Relaxed surfaces of RhAl7O12 (P-1)

Miller indices refer to the conventional cell with roughly a = 7.3 Å, b = 7.5 Å, c = 8.2 Å, alpha = 72.2°, beta = 75.4°, gamma = 67.1°. A slab's termination, or an adsorbate's site, needn't be the most stable one. Unless it was free, the lattice is the bulk crystal's, which may come from another functional.

A (110) slab (28 Al, 48 O and 4 Rh atoms), relaxed in r2SCAN:
80
Lattice="8.1666 0 0 0.3478 8.162 0 0 0 24.2348" pbc="T T F"
O 7.195 7.132 7.249
O 5.113 0.81 7.315
O 1.059 1.246 7.251
O 7.462 3.061 7.313
O 3.068 3.226 7.334
O 1.361 4.972 7.316
O 5.137 5.207 7.34
O 3.463 6.985 7.316
Rh 7.166 1.017 7.368
Al 1.179 3.102 7.551
Al 3.25 5.104 7.582
Al 5.338 7.091 7.556
Al 2.043 0.016 8.103
Al 4.129 2.047 8.149
Al 8.38 6.097 8.1
Al 6.273 4.097 8.151
O 1.276 7.162 9.005
O 3.061 1.037 9.148
O 5.217 3.056 9.127
O 7.322 5.127 9.153
O 7.196 0.981 9.344
O 1.161 3.06 9.369
O 3.247 5.102 9.412
O 5.381 7.105 9.375
Al 6.063 0.007 10.294
Al 8.226 2.071 10.289
Al 2.169 4.097 10.351
Al 4.314 6.118 10.355
Al 3.136 0.982 11.018
Al 5.277 3.01 11.014
Al 7.339 5.049 11.029
O 5.015 1.155 11.101
O 7.127 3.176 11.079
Rh 1.282 7.144 11.057
O 3.305 7.312 11.129
O 1.151 1.018 11.24
O 3.289 2.953 11.158
O 5.395 4.996 11.221
O 1.024 5.127 11.171
O 7.399 7.023 11.256
O 2.964 1.013 12.995
O 5.231 3.171 12.979
O 7.234 5.197 13.013
O 7.266 0.876 13.133
O 1.158 2.882 13.106
O 3.439 5.066 13.063
O 1.174 7.24 13.077
Al 0.979 1.049 13.217
Rh 3.181 3.049 13.178
Al 5.29 5.144 13.206
O 5.503 7.017 13.156
Al 7.352 7.183 13.221
Al 6.219 2.024 13.941
Al 8.315 4.075 13.88
Al 2.294 6.096 13.884
Al 4.404 8.123 13.946
O 1.216 5.091 14.823
O 5.085 1.05 14.891
O 7.249 3.088 14.86
O 3.302 7.133 14.866
O 1.054 0.994 15.087
O 5.308 5.066 15.082
O 7.412 7.137 15.107
O 3.186 3.031 15.23
Al 2.072 2.015 16.132
Al 4.249 4.096 16.134
Al 6.357 6.096 16.083
Al 8.5 8.146 16.085
Al 7.292 3.102 16.679
Al 1.213 5.089 16.653
Al 3.284 7.091 16.684
Rh 5.116 1.014 16.867
O 7.169 1.221 16.919
O 1 3.208 16.919
O 7.493 4.986 16.895
O 3.102 5.221 16.919
O 1.394 6.967 16.901
O 5.167 7.133 16.921
O 3.056 0.785 16.984
O 5.435 3.061 16.986
